Cs2VF2I4 (I4/mmm)

Cs2VF2I4 was derived from Cs2MnF2Cl4 (Fmmm; itself a constructed crystal) by replacing Cl by I, then replacing Mn by V.

We optimised the atoms and lattice with plane-wave r2SCAN in VASP, keeping the symmetry. We then ran the hybrid HSE06 (VASP) on the result. For comparison we relaxed it with PBEsol (VASP) and the machine-learned potential PET-OMat-S.

Computing times, on virtual CPUs of a shared Intel Xeon server
Method | k-points | One run
r2SCAN (VASP) | 5×5×5 | 6.5 min on 16 CPUs
PBEsol (VASP) | 5×5×5 | 2.9 min on 12 CPUs
HSE06 (VASP) | 3×3×3 | 11 min on 16 CPUs
PET-OMat-S | n/a | under 1 s on 1 CPU
One run is the wall time to compute the 9-atom cell from scratch, at fixed geometry with those k-points, plus any analysis of its bands, orbitals and charges, which differs between methods.

Spin-orbit coupling is left out of the properties listed below, though the crystal holds I. The formation energy's elemental references include the I2 molecule. The spins were started parallel, and another order may lie lower.

Property | Method and value
Band gap (eV) | r2SCAN gives 0.80, HSE06 gives 1.92, PBEsol gives 0.57
Formation energy (eV/atom) | r2SCAN gives −1.937, PBEsol gives −1.744
Spin moment per atom (μB) | r2SCAN gives 0.11, HSE06 gives 0.11, PBEsol gives 0.11
Volume per atom (Å³) | r2SCAN gives 40.73, PBEsol gives 38.38, PET-OMat-S gives 43.29
Harmonic-mean hole mass (m_e) | r2SCAN gives 0.94

In r2SCAN the valence edge is mainly I p; the conduction edge is mainly V d. PBEsol+DMFT in the program w2dynamics has no result, as its self-consistent loop didn't settle.

At 0 K, PET-OMat-S finds a vibration that is very soft or unstable.

{"space_group": "I4/mmm (No. 139)", "abc_angstrom": [8.359, 8.359, 10.492], "angles": [90, 90, 90], "sites": [["F", "4e", 0, 0, 0.1684], ["I", "8h", 0.235, 0.235, 0], ["V", "2a", 0, 0, 0], ["Cs", "4d", 0, 0.5, 0.25]]}

Cs has 8 I at 3.96 Å; V has 2 F at 1.77 and 4 I at 2.78 Å.